Relaxed structures from a DFT study of these cases:
- an N dangling bond (backed by two Si) near the interface of SiO2 on Si3N4 (model 2)
- an N dangling bond (backed by two Si) with added H near the interface of SiO2 on Si3N4 (model 2)

They can include metastable forms and reference structures, such as a clean host or a free molecule. Learned potentials proposed many of the starting structures, and made any amorphous part.

A periodic cell (H17N81O72Si94, charge +2), relaxed in r2SCAN:
264
Lattice="11.3 0 0 0 11.3 0 -0.2279 0.9257 25.4412" pbc="T T T"
Si 1.514 0.653 0.121
O 9.875 2.14 0.111
O 3.103 3.398 0.117
O 10.47 9.255 0.109
H 6.41 5.044 0.197
H 2.415 9.165 0.659
N 7.231 5.201 0.768
O 10.678 6.558 0.81
H 7.532 9.024 0.766
Si 8.709 1.279 0.871
N 2.088 5.837 0.854
O 2.903 0.928 0.976
H 2.612 6.658 1.138
N 0.33 0.152 1.234
N 6.975 8.316 1.217
N 7.34 2.35 1.342
Si 0.216 9.699 1.269
Si 3.093 2.474 1.448
N 9.577 4.244 1.542
N 1.822 9.087 1.479
Si 7.33 6.658 1.64
Si 7.88 3.949 1.777
H 5.666 0.428 1.9
Si 10.19 5.756 2.147
N 1.577 3.011 2.215
Si 1.729 4.826 2.186
Si 6.008 1.782 2.376
N 9.208 0.835 2.497
N 4.486 2.725 2.476
N 5.885 6.706 2.55
Si 5.879 8.403 2.533
Si 10.799 0.184 2.748
N 8.734 6.526 2.737
N 10.808 9.76 2.826
N 4.302 8.934 2.926
N 0.36 5.55 3.035
Si 2.646 9.302 2.982
H 5.363 6.051 3.099
H 2.832 0.37 3.202
H 10.097 9.14 3.182
N 7.487 4.269 3.478
N 2.761 4.889 3.565
N 2.82 10.864 3.809
Si 1.108 2.448 3.87
Si 3.796 3.522 3.918
Si 8.448 1.219 3.989
N 6.786 1.739 3.963
N 0.268 0.943 4.103
N 6.458 8.95 4.103
Si 8.171 5.685 4.157
N 1.944 8.291 4.18
H 0.963 8.547 4.287
Si 1.219 5.084 4.478
N 2.664 2.41 4.591
Si 4.798 8.807 4.612
Si 6.705 3.333 4.704
N 0.35 3.637 4.892
N 9.166 2.462 5.061
N 5.051 3.771 5.061
N 9.561 5.464 5.204
N 7.018 6.434 5.207
N 4.244 7.215 5.174
N 8.837 11.273 5.191
Si 7.314 8.14 5.335
Si 2.58 7.427 5.498
N 8.995 8.246 5.522
Si 3.341 11.147 5.467
Si 10.091 3.854 5.622
Si 0.408 0.274 5.773
N 1.751 5.921 5.802
N 4.239 9.788 5.869
N 11.197 9.912 5.926
Si 9.455 9.848 5.957
Si 5.536 6.708 6.132
N 4.264 1.121 6.222
Si 2.825 2.046 6.244
N 1.964 0.506 6.337
Si 9.195 1.266 6.304
N 7.358 3.781 6.267
Si 9.568 6.796 6.381
N 6.239 8.232 6.703
Si 4.844 3.872 6.817
N 10.763 1.18 6.91
N 2.069 8.039 7.059
Si 0.525 8.821 7.144
N 3.18 3.491 7.157
N 11.014 7.226 7.161
Si 5.32 9.58 7.24
N 5.473 5.459 7.289
Si 1.264 6.466 7.328
N 10.178 3.823 7.424
Si 7.217 5.186 7.372
N 8.794 10.036 7.53
N 6.132 11.067 7.492
Si 5.028 1.07 7.736
N 8.197 1.437 7.661
N 8.583 6.187 7.653
N 5.627 2.662 7.822
Si 7.302 2.848 7.764
Si 10.841 2.38 8.14
Si 7.69 11.155 8.147
H 9.102 9.358 8.218
N 1.138 2.647 8.631
Si 2.365 3.807 8.621
Si 9.289 4.854 8.583
N 0.126 9.54 8.612
H 11.179 10.52 8.58
N 1.821 5.49 8.667
N 7.717 4.151 8.752
N 4.634 9.366 8.753
H 4.159 8.474 8.959
N 4.277 0.812 9.299
H 7.686 10.982 9.567
N 10.366 1.915 9.825
N 10.104 5.264 10.023
Si 4.507 10.528 9.98
N 3.225 3.444 10.14
Si 2.205 6.415 10.062
N 3.703 7.273 10.073
Si 0.728 2.166 10.248
Si 0.024 8.843 10.163
H 4.587 6.838 10.306
N 1.368 7.851 10.401
Si 3.583 1.79 10.542
N 9.761 8.133 10.593
H 7.076 8.445 10.581
N 1.958 1.158 10.803
N 3.082 10.081 10.931
Si 9.64 6.53 11.071
Si 2.896 8.415 11.122
N 7.844 1.59 11.238
N 0.718 3.534 11.248
N 0.234 10.189 11.165
N 5.761 10.733 11.168
Si 9.501 2.008 11.377
H 7.239 2.386 11.419
Si 8.273 8.686 11.384
N 8.612 10.36 11.439
Si 2.3 3.989 11.531
Si 10.71 4.521 11.525
N 2.244 5.642 11.592
O 8.062 6.337 11.604
Si 1.723 10.972 11.567
Si 7.293 11.37 11.761
Si 10.152 10.657 12.024
N 4.424 1.637 12.117
N 9.519 3.522 12.185
N 10.455 1.007 12.416
O 4.628 5.386 12.416
N 10.727 6.053 12.356
Si 5.108 11.393 12.615
N 3.235 7.89 12.706
O 7.039 3.958 12.937
Si 3.257 6.209 12.863
O 2.674 3.399 12.973
N 8.173 8.28 13.1
Si 7.805 6.607 13.258
N 1.56 11.232 13.304
Si 5.732 4.78 13.434
H 3.569 8.537 13.405
N 6.644 11.416 13.398
Si 3.928 2.564 13.522
Si 8.57 3.91 13.548
O 4.063 10.534 13.475
N 10.294 10.184 13.671
Si -0.043 11.611 13.835
O 6.369 6.213 13.932
N 8.876 5.521 14.107
Si 10.414 6.301 14.085
O 4.948 3.608 14.251
Si 9.174 9.074 14.288
Si 2.902 11.293 14.335
O 2.878 5.778 14.368
O 3.464 1.496 14.628
O 8.76 2.812 14.725
O 10.097 7.783 14.726
O 0.319 5.705 14.963
Si 6.922 11.022 15.066
O 0.085 0.937 15.284
O 8.172 9.95 15.256
Si 1.816 5.562 15.577
O 5.601 10.33 15.706
O 2.879 10.544 15.752
O 7.132 1.119 15.888
Si 8.278 2.23 16.18
O 1.882 4.056 16.159
Si 4.251 10.145 16.572
O 2.179 6.66 16.701
Si 10.971 0.893 16.864
O 9.423 1.347 16.925
O 4.047 8.592 16.924
O 7.823 3.532 17.052
O 3.035 2.018 17.326
Si 1.795 3.039 17.416
O 9.011 5.975 17.396
O 0.467 2.127 17.508
O 10.673 8.098 17.526
O 0.056 10.723 17.471
Si 2.959 7.675 17.699
Si 7.897 4.899 17.949
O 4.334 11.072 17.885
O 6.405 5.569 18.063
Si 0.246 9.282 18.244
Si 10.107 6.778 18.302
O 1.799 8.695 18.321
Si 3.76 1.151 18.472
O 0.095 5.876 18.736
O 3.942 6.784 18.675
O 1.821 3.886 18.783
O 4.956 2.073 19.047
Si 5.263 5.955 19.181
O 8.481 4.565 19.418
O 2.708 0.836 19.682
Si 0.844 4.789 19.693
O 9.398 7.304 19.671
O 10.855 9.482 19.723
O 4.702 4.581 19.835
O 8.78 2.114 20.099
Si 4.956 3.075 20.32
O 10.935 3.868 20.312
Si 9.331 3.641 20.426
O 6.031 6.75 20.382
Si 9.87 8.524 20.621
O 1.883 5.458 20.744
O 6.435 11.754 20.772
Si 7.482 1.682 20.977
O 6.434 2.948 20.997
Si 2.939 1.165 21.255
O 3.741 2.6 21.321
O 8.529 9.191 21.253
O 10.779 7.962 21.843
O 8.914 4.007 21.944
O 3.966 11.35 21.861
Si 2.668 6.052 22.048
Si 5.916 6.509 21.987
O 1.522 1.134 22.055
Si 5.556 11.319 22.104
O 4.29 6.262 22.204
O 2.114 7.565 22.166
O 8.166 1.313 22.415
O 6.09 9.85 22.389
Si 7.513 9.107 22.53
O 1.111 9.939 22.536
O 6.625 5.196 22.589
Si 0.818 8.366 22.648
O 6.884 7.616 22.734
Si 7.915 4.424 23.143
Si 0.789 11.408 23.095
O 2.141 5.067 23.23
O 5.868 0.934 23.439
O 10.479 11.549 23.37
Si 7.328 1.571 23.777
O 8.366 9.816 23.755
O 7.254 3.167 23.946
O 8.864 5.189 24.22
O 0.588 8.012 24.202
Si 9.346 10.957 24.419
O 1.04 2.839 24.555
Si 1.563 4.387 24.557
O 1.499 11.608 24.561
N 0.152 5.271 25.068
N 8.237 12.201 25.111
Si 9.864 4.668 25.401
Si 0.428 6.96 25.378

A periodic cell (H17N81O72Si94, charge +2), relaxed in HSE06:
264
Lattice="11.3 0 0 0 11.3 0 -0.2279 0.9257 25.4412" pbc="T T T"
Si 1.478 0.703 0.111
O 9.821 2.256 0.117
O 3.044 3.45 0.135
O 10.426 9.302 0.095
H 6.327 5.601 0.338
H 2.372 9.176 0.616
H 7.485 9.307 0.816
O 2.884 0.963 0.934
Si 8.689 1.365 0.879
N 2.057 5.852 0.885
O 10.679 6.644 0.872
N 0.292 0.188 1.211
N 6.85 5.645 1.21
H 2.548 6.68 1.201
N 7.078 8.478 1.232
Si 0.194 9.74 1.25
N 7.308 2.486 1.344
Si 3.066 2.493 1.447
N 1.794 9.104 1.446
N 9.425 4.441 1.469
Si 7.799 7.042 1.744
H 5.721 0.491 1.859
Si 7.845 4.007 1.909
N 1.557 3 2.216
Si 1.739 4.797 2.209
Si 10.272 5.785 2.2
N 6.131 6.45 2.251
Si 5.99 1.841 2.391
Si 5.856 8.338 2.438
N 9.193 0.912 2.482
N 4.475 2.757 2.459
Si 10.779 0.221 2.741
N 4.276 8.681 2.816
N 10.768 9.804 2.784
N 8.919 6.638 2.91
Si 2.659 9.274 2.94
H 2.833 0.323 3.13
N 0.379 5.5 3.057
H 5.964 5.871 3.07
H 10.227 9.132 3.296
N 7.512 4.329 3.539
N 2.761 4.871 3.583
N 2.934 10.814 3.718
N 6.797 1.79 3.946
Si 1.115 2.423 3.885
Si 3.793 3.512 3.935
Si 8.457 1.248 4.005
N 6.431 8.755 3.999
N 0.273 0.925 4.087
N 1.965 8.297 4.171
Si 8.245 5.679 4.286
H 1.055 8.698 4.406
Si 1.23 5.032 4.511
N 2.679 2.376 4.575
Si 4.77 8.681 4.555
Si 6.72 3.345 4.77
N 0.356 3.599 4.913
N 9.17 2.443 5.064
N 5.061 3.768 5.059
N 6.998 6.413 5.169
N 4.231 7.134 5.171
N 8.83 11.256 5.156
N 9.622 5.45 5.262
Si 7.309 8.097 5.327
Si 3.374 11.117 5.39
Si 2.568 7.4 5.492
N 8.982 8.221 5.533
Si 10.099 3.803 5.667
Si 0.411 0.248 5.755
N 1.728 5.912 5.807
N 4.284 9.748 5.77
N 11.192 9.88 5.896
Si 9.45 9.84 5.95
Si 5.528 6.67 6.147
N 4.281 1.076 6.186
Si 2.844 1.991 6.233
N 1.984 0.449 6.271
Si 9.204 1.239 6.298
N 7.37 3.812 6.295
Si 9.57 6.787 6.448
N 6.224 8.211 6.656
Si 4.853 3.835 6.825
N 10.774 1.147 6.896
N 2.06 8.03 7.033
N 3.185 3.446 7.138
Si 0.517 8.809 7.147
N 11.016 7.218 7.198
Si 5.314 9.572 7.194
N 5.463 5.442 7.309
Si 1.268 6.455 7.346
N 10.164 3.777 7.444
Si 7.195 5.147 7.446
N 6.147 11.042 7.446
N 8.81 10.045 7.515
N 8.204 1.423 7.645
Si 5.034 1.038 7.713
N 8.564 6.154 7.678
N 5.636 2.626 7.798
Si 7.307 2.828 7.754
Si 7.688 11.145 8.132
Si 10.841 2.336 8.152
H 9.3 9.527 8.236
N 1.143 2.608 8.614
Si 2.367 3.769 8.609
Si 9.281 4.808 8.609
N 0.094 9.519 8.604
H 0.041 10.527 8.631
N 1.838 5.463 8.653
N 4.619 9.356 8.698
N 7.706 4.111 8.785
H 4.168 8.457 8.927
N 4.283 0.781 9.268
H 7.687 10.983 9.553
N 10.38 1.888 9.822
N 10.106 5.233 10.024
N 3.719 7.261 10.036
Si 4.514 10.504 9.952
N 3.233 3.405 10.114
Si 2.231 6.388 10.056
Si 0.741 2.142 10.245
Si 0.035 8.805 10.162
H 4.585 6.818 10.31
N 1.381 7.82 10.381
Si 3.589 1.75 10.516
N 9.776 8.101 10.586
H 7.09 8.408 10.569
N 1.969 1.127 10.786
N 3.095 10.056 10.912
Si 9.655 6.502 11.074
Si 2.91 8.387 11.095
N 0.251 10.161 11.144
N 5.772 10.695 11.141
N 7.864 1.558 11.23
N 0.736 3.516 11.229
Si 9.52 1.974 11.383
H 7.263 2.353 11.417
Si 8.286 8.653 11.372
N 8.622 10.328 11.411
Si 2.318 3.965 11.506
Si 10.727 4.496 11.524
N 2.273 5.611 11.575
O 8.076 6.316 11.598
Si 1.733 10.944 11.556
Si 7.305 11.337 11.741
Si 10.162 10.623 12.005
N 4.434 1.594 12.088
N 9.546 3.489 12.19
N 10.742 6.03 12.342
N 10.479 0.971 12.397
O 4.655 5.364 12.403
Si 5.116 11.349 12.585
N 3.257 7.862 12.676
Si 3.281 6.182 12.836
O 2.705 3.374 12.942
O 7.066 3.944 12.919
N 8.187 8.251 13.085
Si 7.822 6.58 13.252
N 1.573 11.204 13.293
Si 5.756 4.756 13.414
H 3.606 8.512 13.362
N 6.646 11.382 13.375
Si 3.953 2.531 13.485
Si 8.591 3.902 13.538
O 4.076 10.501 13.463
N 10.31 10.142 13.642
Si -0.039 11.564 13.812
O 6.387 6.184 13.926
N 8.888 5.503 14.106
Si 10.42 6.287 14.06
O 4.976 3.57 14.214
Si 9.188 9.051 14.263
Si 2.919 11.274 14.309
O 2.899 5.765 14.35
O 3.483 1.475 14.6
O 8.765 2.823 14.736
O 10.097 7.758 14.72
O 0.333 5.707 14.941
Si 6.94 11.002 15.037
O 8.181 9.928 15.231
O 0.055 0.886 15.268
Si 1.827 5.585 15.548
O 5.621 10.325 15.711
O 2.901 10.55 15.741
O 7.161 1.098 15.867
Si 8.276 2.229 16.173
O 1.886 4.102 16.188
Si 4.268 10.17 16.565
O 2.18 6.706 16.659
Si 10.963 0.888 16.843
O 9.429 1.379 16.944
O 4.048 8.634 16.976
O 7.802 3.524 17.063
O 3.059 2.093 17.355
Si 1.784 3.067 17.417
O 8.969 5.981 17.428
O 0.494 2.108 17.465
O 0.028 10.729 17.492
O 10.623 8.111 17.553
Si 2.937 7.701 17.684
O 4.349 11.122 17.864
Si 7.859 4.892 17.951
O 6.37 5.567 18.077
Si 10.058 6.794 18.323
O 1.761 8.694 18.322
Si 0.214 9.289 18.25
Si 3.772 1.185 18.467
O 3.901 6.782 18.662
O 1.743 3.887 18.804
O 0.042 5.898 18.771
O 4.963 2.092 19.079
Si 5.222 5.971 19.173
O 8.426 4.571 19.434
O 2.72 0.848 19.676
Si 0.789 4.805 19.711
O 9.354 7.323 19.697
O 10.83 9.486 19.741
O 4.678 4.605 19.862
O 8.747 2.146 20.157
Si 4.928 3.101 20.338
O 10.88 3.908 20.364
O 5.966 6.789 20.381
Si 9.28 3.681 20.458
Si 9.825 8.551 20.629
O 1.833 5.467 20.768
O 6.406 11.779 20.817
Si 7.443 1.713 21.012
O 6.394 2.971 21.047
Si 2.912 1.19 21.244
O 3.708 2.623 21.328
O 8.478 9.222 21.261
O 10.7 8.012 21.89
O 3.927 11.387 21.893
O 1.485 1.158 22.028
O 8.851 4.077 21.976
Si 5.839 6.562 21.979
Si 2.6 6.096 22.055
Si 5.512 11.355 22.136
O 4.218 6.331 22.218
O 2.035 7.603 22.159
O 6.04 9.886 22.428
O 8.121 1.356 22.457
Si 7.467 9.148 22.532
O 6.522 5.243 22.602
O 1.053 9.976 22.555
O 6.824 7.656 22.743
Si 0.755 8.408 22.663
Si 7.812 4.472 23.138
Si 0.749 11.457 23.081
O 2.075 5.141 23.265
O 10.439 11.609 23.365
O 5.825 0.96 23.48
Si 7.273 1.619 23.802
O 8.318 9.874 23.763
O 7.184 3.215 23.964
O 0.56 8.053 24.226
O 8.688 5.293 24.257
Si 9.311 11.02 24.409
O 1.459 11.668 24.541
O 0.98 2.901 24.566
Si 1.5 4.443 24.58
N 8.201 0.97 25.134
N 0.069 5.342 25.077
Si 9.766 4.777 25.372
Si 0.411 7.013 25.408

A periodic cell (H17N81O72Si94, charge +1, net moment 1 μB), relaxed in HSE06:
264
Lattice="11.3 0 0 0 11.3 0 -0.2279 0.9257 25.4412" pbc="T T T"
Si 0.704 6.1 0.007
Si 1.489 0.709 0.126
O 9.836 2.294 0.127
O 3.073 3.425 0.123
O 10.446 9.314 0.093
H 6.381 5.529 0.38
H 2.382 9.147 0.634
O 2.896 0.963 0.946
Si 8.693 1.417 0.889
N 2.125 5.814 0.9
O 10.798 6.685 0.934
H 7.31 9.282 0.989
N 0.304 0.187 1.22
H 2.733 6.578 1.163
N 6.977 8.361 1.235
N 7.32 2.541 1.342
N 6.803 5.672 1.296
Si 8.073 7.04 1.295
Si 0.208 9.735 1.266
N 9.414 4.507 1.442
Si 3.083 2.494 1.455
N 1.803 9.096 1.463
H 5.746 0.525 1.831
Si 7.808 4.106 1.899
N 1.573 3 2.221
Si 1.751 4.797 2.233
Si 10.266 5.831 2.23
N 5.829 6.305 2.16
Si 6.014 1.868 2.379
N 9.2 0.93 2.481
N 4.486 2.769 2.465
Si 5.853 8.049 2.474
Si 10.776 0.221 2.741
H 5.36 5.651 2.766
N 8.859 6.667 2.843
N 10.755 9.805 2.787
N 4.285 8.596 2.852
Si 2.694 9.218 2.952
H 2.835 0.278 3.121
N 0.387 5.492 3.071
H 10.149 9.142 3.239
N 7.522 4.333 3.551
N 2.77 4.863 3.608
N 2.953 10.779 3.72
N 6.804 1.798 3.941
Si 1.121 2.42 3.889
Si 3.801 3.502 3.949
Si 8.459 1.259 4.002
N 6.433 8.675 4.013
N 0.28 0.92 4.087
Si 8.22 5.739 4.214
N 1.953 8.274 4.187
H 1.036 8.665 4.397
Si 1.232 5.029 4.525
Si 4.787 8.665 4.549
N 2.685 2.362 4.578
Si 6.732 3.36 4.758
N 0.361 3.593 4.922
N 9.184 2.442 5.062
N 5.066 3.754 5.072
N 9.607 5.463 5.224
N 4.23 7.13 5.217
N 8.836 11.261 5.155
N 7.023 6.378 5.256
Si 7.304 8.076 5.348
Si 3.387 11.099 5.385
Si 2.571 7.395 5.51
N 8.981 8.221 5.537
Si 10.087 3.824 5.643
Si 0.419 0.242 5.753
N 1.732 5.902 5.826
N 4.303 9.739 5.772
Si 9.446 9.836 5.939
N 11.19 9.879 5.9
N 4.289 1.064 6.19
Si 2.853 1.977 6.232
Si 5.527 6.668 6.177
N 1.993 0.436 6.27
Si 9.214 1.243 6.292
N 7.376 3.791 6.294
Si 9.57 6.779 6.421
N 6.239 8.201 6.702
Si 4.864 3.83 6.834
N 10.782 1.141 6.901
N 3.192 3.432 7.145
N 2.056 8.027 7.052
Si 0.512 8.805 7.144
N 11.012 7.216 7.191
Si 5.32 9.563 7.197
N 5.468 5.427 7.329
Si 1.259 6.455 7.349
N 10.173 3.786 7.432
Si 7.215 5.154 7.394
N 8.807 10.041 7.509
N 6.147 11.036 7.475
N 8.213 1.423 7.644
Si 5.038 1.036 7.715
N 8.585 6.153 7.674
N 5.64 2.619 7.814
Si 7.311 2.829 7.755
Si 10.843 2.344 8.138
Si 7.698 11.147 8.13
H 9.227 9.451 8.216
N 1.14 2.616 8.619
Si 2.368 3.772 8.604
Si 9.284 4.812 8.596
N 0.1 9.521 8.605
H -0.039 10.52 8.605
N 1.832 5.461 8.662
N 4.595 9.364 8.696
N 7.715 4.119 8.772
H 4.13 8.472 8.91
N 4.272 0.785 9.273
H 7.712 10.985 9.553
N 10.377 1.893 9.822
Si 4.502 10.507 9.946
N 10.106 5.235 10.024
N 3.707 7.265 10.042
N 3.228 3.409 10.12
Si 2.222 6.39 10.057
Si 0.737 2.149 10.241
Si 0.03 8.813 10.157
H 4.583 6.829 10.291
N 1.371 7.822 10.392
Si 3.581 1.754 10.514
N 9.77 8.106 10.592
H 7.081 8.409 10.578
N 1.961 1.134 10.793
N 3.088 10.06 10.921
Si 9.652 6.503 11.069
Si 2.901 8.391 11.097
N 0.242 10.165 11.149
N 5.764 10.698 11.14
N 7.861 1.56 11.23
N 0.73 3.514 11.239
Si 9.517 1.977 11.375
H 7.257 2.357 11.392
Si 8.281 8.653 11.375
N 8.614 10.327 11.424
Si 2.312 3.967 11.506
Si 10.722 4.499 11.518
N 2.267 5.613 11.58
O 8.073 6.318 11.601
Si 1.725 10.949 11.554
Si 7.296 11.34 11.734
Si 10.155 10.625 12.01
N 4.427 1.597 12.091
N 9.541 3.491 12.189
N 10.736 6.032 12.344
N 10.464 0.973 12.405
O 4.653 5.37 12.408
Si 5.109 11.352 12.582
N 3.249 7.865 12.68
Si 3.276 6.186 12.834
O 2.703 3.383 12.947
O 7.062 3.945 12.923
N 8.181 8.252 13.091
Si 7.82 6.58 13.253
N 1.566 11.21 13.295
Si 5.752 4.759 13.416
H 3.6 8.516 13.365
N 6.639 11.388 13.374
Si 3.948 2.535 13.484
Si 8.589 3.903 13.535
O 4.072 10.506 13.469
N 10.309 10.141 13.648
Si -0.046 11.568 13.813
O 6.386 6.185 13.931
N 8.885 5.502 14.11
Si 10.416 6.289 14.058
O 4.973 3.573 14.218
Si 9.183 9.053 14.264
Si 2.913 11.281 14.308
O 2.898 5.771 14.353
O 3.475 1.482 14.603
O 8.766 2.825 14.736
O 10.091 7.758 14.724
O 0.33 5.711 14.942
Si 6.936 11.01 15.033
O 8.176 9.934 15.232
O 0.05 0.884 15.274
Si 1.825 5.59 15.547
O 5.619 10.335 15.713
O 2.896 10.559 15.743
O 7.159 1.105 15.866
Si 8.275 2.236 16.172
O 1.886 4.107 16.187
Si 4.263 10.178 16.563
O 2.176 6.711 16.66
Si 10.959 0.894 16.848
O 9.425 1.384 16.947
O 4.045 8.639 16.968
O 7.805 3.537 17.059
O 3.05 2.087 17.353
Si 1.783 3.071 17.416
O 8.976 5.998 17.436
O 0.487 2.12 17.464
O 0.026 10.739 17.507
O 10.625 8.121 17.568
Si 2.937 7.707 17.682
O 4.345 11.124 17.867
Si 7.866 4.903 17.951
O 6.377 5.578 18.079
Si 10.067 6.801 18.339
O 1.765 8.703 18.322
Si 0.217 9.297 18.265
Si 3.769 1.188 18.471
O 3.905 6.791 18.656
O 1.753 3.893 18.802
O 0.055 5.902 18.773
O 4.96 2.103 19.069
Si 5.226 5.982 19.175
O 8.439 4.577 19.428
O 2.723 0.851 19.683
Si 0.8 4.808 19.715
O 9.377 7.324 19.721
O 10.843 9.488 19.758
O 4.678 4.613 19.851
O 8.749 2.15 20.143
Si 4.931 3.11 20.332
O 10.89 3.904 20.351
O 5.964 6.804 20.379
Si 9.289 3.68 20.452
Si 9.841 8.555 20.658
O 1.844 5.463 20.773
O 6.408 11.796 20.815
Si 7.448 1.727 21.011
O 6.4 2.987 21.027
Si 2.917 1.196 21.253
O 3.712 2.633 21.321
O 8.49 9.226 21.272
O 10.715 8.023 21.92
O 3.939 11.401 21.898
O 1.49 1.163 22.031
O 8.864 4.079 21.963
Si 5.849 6.578 21.982
Si 2.607 6.098 22.067
O 2.046 7.61 22.14
Si 5.525 11.373 22.145
O 4.228 6.332 22.217
O 8.13 1.379 22.45
O 6.051 9.903 22.424
Si 7.478 9.167 22.549
O 6.55 5.258 22.577
O 1.065 9.985 22.566
O 6.829 7.674 22.74
Si 0.779 8.415 22.687
Si 7.836 4.491 23.133
Si 0.755 11.467 23.097
O 2.08 5.148 23.273
O 10.447 11.625 23.373
O 5.842 0.986 23.476
Si 7.293 1.643 23.806
O 8.327 9.911 23.759
O 7.194 3.24 23.951
O 8.727 5.312 24.227
O 0.631 8.052 24.248
Si 9.319 11.044 24.433
O 1.478 11.681 24.545
O 0.984 2.908 24.578
Si 1.512 4.45 24.6
N 8.223 1.013 25.133
N 0.093 5.364 25.097
Si 9.779 4.816 25.381
